Trigonal Hg4SSe3 from first principles

Hg4SSe3 was built from Pb4SSe3 (R-3m; itself a constructed crystal) by replacing Pb by Hg.

Method
Structure relaxed by PBEsol in our DFT code. Relaxed separately: the hybrid HSE06 (our DFT code), the machine-learned potential PET-OMat-S and r2SCAN (our DFT code).

Computing times, on virtual CPUs of a shared AMD EPYC server
Method | k-points | One run
PBEsol (our DFT code) | 10×10×10 | 1.7 min on 1 CPU
r2SCAN (our DFT code) | 10×10×10 | 90 s on 1 CPU
mTASK (VASP) | 10×10×10 | not given
HSE06 (our DFT code) | 10×10×10 | 63 s on 16 CPUs
PET-OMat-S | n/a | under 1 s on 1 CPU
One run is the wall time to compute the 8-atom cell from scratch, at fixed geometry with those k-points, plus any analysis of its bands, orbitals and charges, which differs between methods.

A machine-learned potential finds that this structure, once disturbed, distorts and gains at least 128 meV per atom. The formation energy's elemental references include the S8 molecule. HSE06 tends to make a metal's bands too wide and its moments too large, so a GGA is often nearer to measurement. The density of states is a broadened average over interpolated bands, and can be 20% or more from the value at the Fermi level itself.

Properties
Property | Method and value
Formation energy (eV/atom) | PBEsol gives −0.103, HSE06 gives −0.074, PET-OMat-S gives −0.019, r2SCAN gives −0.104
Volume per atom (Å³) | PBEsol gives 22.13, HSE06 gives 22.85, PET-OMat-S gives 23.77, r2SCAN gives 22.97
Density of states at E_F (states/eV per atom) | PBEsol gives 0.47, HSE06 gives 0.38, r2SCAN gives 0.46
Highest phonon at Γ (cm⁻¹) | PBEsol gives 184, PET-OMat-S gives 154, r2SCAN gives 184

It has no band gap in PBEsol. It has none in HSE06 either. With 14×14×14 k-points in place of 10×10×10, PBEsol gives a density of states at E_F of 0.52 states/eV per atom.

Stability
At 0 K, PBEsol finds it unstable, with imaginary vibration at the zone centre (down to 72i cm⁻¹).

Structure
The crystal is trigonal (R-3m). Its primitive cell in POSCAR format:
Hg4SSe3
1.0
-1.9841 3.4365 0
1.9841 3.4365 0
-1.9841 -1.1455 -12.9852
S Se Hg
1 3 4
Direct
0.5 0 0.5
0 0 0
0.2485 0.503 0.2544
0.7515 0.497 0.7456
0.1275 0.7449 0.6174
0.8725 0.2551 0.3826
0.376 0.2481 0.8721
0.624 0.7519 0.1279